Relaxed surfaces of Zr8CO3 (C2/m)

Miller indices refer to the conventional cell with roughly a = 10.5 Å, b = 6.6 Å, c = 7.8 Å, beta = 132.5°. A slab's termination, or an adsorbate's site, needn't be the most stable one. Unless it was free, the lattice is the bulk crystal's, which may come from another functional.

A (110) slab (3 C, 9 O and 24 Zr atoms), relaxed in r2SCAN with the first 12 atoms held:
36
Lattice="6.1895 0 0 1.765 6.3436 0 0 0 27.9586" pbc="T T F"
Zr 1.523 1.302 12.512
Zr 2.387 4.435 12.516
C 3.499 2.441 12.711
O 4.382 5.612 12.711
Zr 4.611 0.446 12.905
Zr 5.476 3.58 12.91
Zr 3.251 2.507 14.986
Zr 4.1 5.687 15.032
O 4.366 0.489 15.216
O 5.249 3.661 15.216
Zr 6.398 1.635 15.401
Zr 7.247 4.815 15.447
Zr 5.119 1.984 7.589
O 7.011 3.186 7.611
Zr 5.999 5.19 7.585
C 6.146 0.004 7.66
Zr 1.89 1.161 7.991
Zr 2.788 4.361 7.987
Zr 5.92 0.066 10.015
Zr 6.801 3.243 10.017
O 1.748 1.196 10.213
O 2.638 4.409 10.214
Zr 3.76 2.369 10.433
Zr 4.685 5.531 10.403
Zr 4.105 0.527 17.527
Zr 5.017 3.754 17.515
O 6.102 1.71 17.706
C 6.994 4.888 17.726
Zr 1.929 2.876 17.902
Zr 2.799 6.033 17.896
Zr 5.952 1.768 19.915
Zr 6.834 4.923 19.952
Zr 2.78 0.918 20.307
O 1.755 2.925 20.321
Zr 3.679 4.087 20.283
O 2.635 6.075 20.301

A (11-1) slab (3 C, 9 O and 24 Zr atoms), relaxed in r2SCAN with the first 12 atoms held:
36
Lattice="6.1895 0 0 -1.7343 6.3521 0 0 0 28.9661" pbc="T T F"
Zr 2.877 2.519 12.505
Zr 2.014 5.652 12.509
Zr 0.601 0.164 12.941
Zr -0.211 3.355 12.938
O 2.632 0.722 13.959
C 1.765 3.898 13.959
Zr 4.663 1.28 14.976
Zr 3.741 4.441 14.98
Zr 1.516 2.143 15.409
Zr 0.653 5.277 15.413
O 3.515 2.671 16.461
O 2.647 5.847 16.461
Zr 0.201 1.747 7.607
Zr -0.674 4.949 7.602
Zr 3.285 2.629 8.018
Zr 2.451 5.787 7.967
C 0.005 0.002 8.963
O -0.863 3.175 8.983
Zr 1.977 0.541 9.97
Zr 1.157 3.729 9.97
Zr 5.084 1.378 10.399
Zr 4.203 4.598 10.395
O 0.871 1.949 11.471
O 0.009 5.118 11.469
Zr 0.195 0.063 17.512
Zr -0.664 3.203 17.514
Zr 3.266 0.891 17.958
Zr 2.334 4.057 17.953
C 5.294 1.455 18.987
O 4.422 4.615 19.001
Zr 1.026 1.983 20.163
Zr 0.24 5.176 20.171
Zr 4.2 2.839 20.3
Zr 3.344 6.046 20.296
O 0.696 0.154 21.203
O -0.195 3.379 21.194

A (001) slab (2 C, 6 O and 16 Zr atoms), relaxed in r2SCAN with the first 8 atoms held:
24
Lattice="6.1895 0 0 -2.6902 5.5743 0 0 0 25.4573" pbc="T T F"
Zr -0.242 2.119 11.289
Zr 1.486 4.871 11.289
Zr 2.846 2.099 12.23
Zr -1.557 4.863 12.254
O 0.852 1.408 13.203
O 2.601 4.195 13.203
Zr 5.047 0.717 14.177
Zr 0.57 3.527 14.152
O 0.724 1.485 7.772
O 2.477 4.277 7.772
Zr 5.213 0.613 8.448
Zr 0.743 3.419 8.456
Zr 2.006 0.725 9.371
Zr 3.719 3.452 9.371
C 1.767 2.776 10.329
O -2.662 5.557 10.303
Zr 1.948 0.681 15.108
Zr 3.733 3.524 15.108
C 6.161 0.018 16.045
O 1.723 2.804 16.048
Zr -0.26 2.104 16.934
Zr 1.491 4.894 16.934
Zr 2.837 2.104 17.849
Zr -1.699 4.952 17.887
